Relaxed point defects in Gd2Mo3O12 (P-421m)

Each is one defect in a periodic cell, named by the atoms that it adds and removes. Nearby atoms may have rearranged, and its site needn't be the most stable one. Unless it was free, the lattice is the bulk crystal's, which may come from another functional.

One O vacancy (Gd8Mo12O47), relaxed in r2SCAN:
67
Lattice="7.4368 -7.4368 0 -7.4368 -7.4368 0 0 -14.8735 -10.67" pbc="T T T"
Mo 3.716 -26 -10.66
Mo 3.72 -18.658 -10.647
O 0.606 -16.2 -9.769
O 2.302 -25.669 -9.665
O -0.383 -20.894 -9.674
O 0.256 -23.684 -9.621
O 7.149 -20.939 -9.622
O 5.124 -18.983 -9.635
O -2.332 -18.82 -9.608
O 2.335 -18.398 -9.59
Gd -1.401 -19.974 -7.873
Gd -6.049 -17.162 -7.873
Gd 1.442 -17.195 -7.884
Gd -1.372 -12.59 -7.836
O 3.732 -16.671 -7.657
O -1.932 -14.888 -7.656
O 1.94 -22.3 -7.643
O -3.708 -20.506 -7.605
O 0.937 -19.58 -7.363
O 6.449 -17.676 -7.353
O -0.895 -17.588 -7.424
O -3.737 -17.15 -7.357
O 1.01 -12.066 -7.416
O -1.45 -22.286 -7.334
O 3.77 -20.055 -7.251
O 1.465 -14.884 -7.347
Mo 2.207 -20.752 -6.853
Mo -2.194 -16.447 -6.897
Mo 5.281 -16.391 -6.873
Mo 2.154 -13.343 -6.877
O -1.437 -19.979 -5.544
O 1.512 -17.172 -5.539
O -1.159 -12.781 -5.538
O 1.387 -9.69 -5.544
O -2.146 -16.255 -5.156
O 5.039 -16.436 -5.137
O -5.322 -13.567 -5.12
O 2.322 -13.293 -5.125
Mo -1.7 -12.681 -3.869
Mo 1.595 -17.089 -3.789
Mo 5.875 -12.638 -3.799
Mo 1.445 -9.598 -3.794
O 2.74 -15.786 -3.284
O 4.729 -13.956 -3.332
O 2.77 -8.486 -3.31
O -2.787 -13.987 -3.232
O -5.203 -11.178 -3.209
O 5.157 -11.14 -3.234
O -0.05 -8.87 -3.242
O 0.001 -16.742 -3.127
O 1.713 -11.207 -3.11
O -1.765 -11.119 -3.064
O 0.009 -5.507 -3.089
Gd -2.304 -16.255 -2.807
Gd -5.113 -13.514 -2.8
Gd 2.471 -13.4 -2.833
Gd -2.355 -8.893 -2.785
O 1.2 -14.336 -1.276
O 3.463 -12.56 -1
O -3.443 -9.804 -0.994
O 4.012 -9.753 -1.04
O -1.457 -7.778 -1.01
O 1.341 -7.143 -1.046
O 3.395 -5.173 -1.009
O 5.995 -7.85 -0.912
Mo 0.02 -14.837 -0.051
Mo -0.053 -7.434 -0.006
